Relaxed surfaces of Hf2NbPb (P4/mmm)

Miller indices refer to the conventional cell with roughly a = 3.6 Å, c = 6.6 Å. A slab's termination, or an adsorbate's site, needn't be the most stable one. Unless it was free, the lattice is the bulk crystal's, which may come from another functional.

A (110) slab (6 Hf, 3 Nb and 3 Pb atoms), relaxed in RPBE:
12
Lattice="5.1692 0 0 0 6.6491 0 0 0 20.1692" pbc="T T F"
Pb 2.585 3.325 7.027
Hf 0 1.559 7.614
Hf 0 5.09 7.614
Nb 2.585 0 7.674
Nb 0 0 10.085
Hf 2.585 1.567 10.085
Pb 0 3.325 10.085
Hf 2.585 5.082 10.085
Nb 2.585 0 12.495
Hf 0 1.559 12.556
Hf 0 5.09 12.556
Pb 2.585 3.325 13.142

A (110) slab with CO added as an adsorbate (1 C, 6 Hf, 3 Nb, 1 O and 3 Pb atoms), relaxed in RPBE with the first 8 atoms held:
14
Lattice="5.1692 0 0 0 6.6491 0 0 0 20.1692" pbc="T T F"
Pb 2.585 3.325 5.777
Nb 2.585 0 6.424
Hf 0 1.559 6.364
Hf 0 5.09 6.364
Nb 0 0 8.835
Hf 2.585 1.567 8.835
Pb 0 3.325 8.835
Hf 2.585 5.082 8.835
Hf 0.069 1.662 11.312
Hf 0.069 4.987 11.314
Nb 2.571 0 11.38
Pb 2.649 3.321 11.842
C 0.915 0.001 12.527
O 4.692 0.001 12.714
